Relaxed structures: Sr2AgCuS4

In Sr2AgCuS4, every Sr atom was replaced by Ca or Ba. Each began in the structure of Sr2AgCuS4, and the atoms and the lattice relaxed within its symmetry.

Sr2AgCuS4 (C2/m), relaxed in r2SCAN:
{"group": "C2/m", "cell": {"a": 8.149, "b": 11.138, "c": 4.228, "beta": 90.92}, "sites": [["Ag", "2a", 0, 0, 0], ["Cu", "2b", 0, 0.5, 0], ["S", "4g", 0, 0.2941, 0], ["S", "4i", 0.2467, 0.5, 0.2779], ["Sr", "4f", 0.25, 0.25, 0.5]]}

Sr2AgCuS4 (C2/m), relaxed in HSE06:
{"group": "C2/m", "cell": {"a": 8.119, "b": 11.182, "c": 4.246, "beta": 91.05}, "sites": [["Ag", "2a", 0, 0, 0], ["Cu", "2b", 0, 0.5, 0], ["S", "4g", 0, 0.2962, 0], ["S", "4i", 0.246, 0.5, 0.279], ["Sr", "4f", 0.25, 0.25, 0.5]]}

Sr2AgCuS4 (C2/m), relaxed in r2SCAN0+SOC:
{"group": "C2/m", "cell": {"a": 8.099, "b": 11.163, "c": 4.227, "beta": 90.98}, "sites": [["Ag", "2a", 0, 0, 0], ["Cu", "2b", 0, 0.5, 0], ["S", "4g", 0, 0.2968, 0], ["S", "4i", 0.2452, 0.5, 0.2803], ["Sr", "4f", 0.25, 0.25, 0.5]]}

Ca2AgCuS4 (C2/m), relaxed in PBEsol:
{"group": "C2/m", "cell": {"a": 7.659, "b": 10.684, "c": 3.961, "beta": 91.25}, "sites": [["Ag", "2a", 0, 0, 0], ["Ca", "4f", 0.25, 0.25, 0.5], ["Cu", "2b", 0, 0.5, 0], ["S", "4g", 0, 0.2858, 0], ["S", "4i", 0.2473, 0.5, 0.3395]]}

Ca2AgCuS4 (C2/m), relaxed in HSE06:
{"group": "C2/m", "cell": {"a": 7.768, "b": 10.838, "c": 4.033, "beta": 91.47}, "sites": [["Ag", "2a", 0, 0, 0], ["Ca", "4f", 0.25, 0.25, 0.5], ["Cu", "2b", 0, 0.5, 0], ["S", "4g", 0, 0.2894, 0], ["S", "4i", 0.2457, 0.5, 0.3315]]}

Ca2AgCuS4 (C2/m), relaxed in r2SCAN0+SOC:
{"group": "C2/m", "cell": {"a": 7.736, "b": 10.821, "c": 4.017, "beta": 91.49}, "sites": [["Ag", "2a", 0, 0, 0], ["Ca", "4f", 0.25, 0.25, 0.5], ["Cu", "2b", 0, 0.5, 0], ["S", "4g", 0, 0.29, 0], ["S", "4i", 0.2452, 0.5, 0.3347]]}

Ba2AgCuS4 (P4/mmm), relaxed in PBEsol:
{"group": "P4/mmm", "cell": {"a": 6.767, "c": 4.221}, "sites": [["Ag", "1a", 0, 0, 0], ["Ba", "2e", 0, 0.5, 0.5], ["Cu", "1c", 0.5, 0.5, 0], ["S", "4j", 0.2603, 0.2603, 0]]}

Ba2AgCuS4 (P4/mmm), relaxed in HSE06:
{"group": "P4/mmm", "cell": {"a": 6.876, "c": 4.257}, "sites": [["Ag", "1a", 0, 0, 0], ["Ba", "2e", 0, 0.5, 0.5], ["Cu", "1c", 0.5, 0.5, 0], ["S", "4j", 0.2613, 0.2613, 0]]}

Ba2AgCuS4 (C2/m), held on the lattice of Sr2AgCuS4, relaxed in r2SCAN:
{"group": "C2/m", "cell": {"a": 8.137, "b": 11.147, "c": 4.23, "beta": 90.98}, "sites": [["Ag", "2a", 0, 0, 0], ["Ba", "4f", 0.25, 0.25, 0.5], ["Cu", "2b", 0, 0.5, 0], ["S", "4g", 0, 0.2998, 0], ["S", "4i", 0.2475, 0.5, 0.2491]]}

Ba2AgCuS4 (C2/m), held on the lattice of Sr2AgCuS4, relaxed in PBEsol:
{"group": "C2/m", "cell": {"a": 8.062, "b": 10.978, "c": 4.184, "beta": 90.76}, "sites": [["Ag", "2a", 0, 0, 0], ["Ba", "4f", 0.25, 0.25, 0.5], ["Cu", "2b", 0, 0.5, 0], ["S", "4g", 0, 0.2975, 0], ["S", "4i", 0.2471, 0.5, 0.2467]]}

Ba2AgCuS4 (C2/m), held on the lattice of Sr2AgCuS4, relaxed in HSE06:
{"group": "C2/m", "cell": {"a": 8.122, "b": 11.181, "c": 4.246, "beta": 91.05}, "sites": [["Ag", "2a", 0, 0, 0], ["Ba", "4f", 0.25, 0.25, 0.5], ["Cu", "2b", 0, 0.5, 0], ["S", "4g", 0, 0.3008, 0], ["S", "4i", 0.2467, 0.5, 0.2524]]}
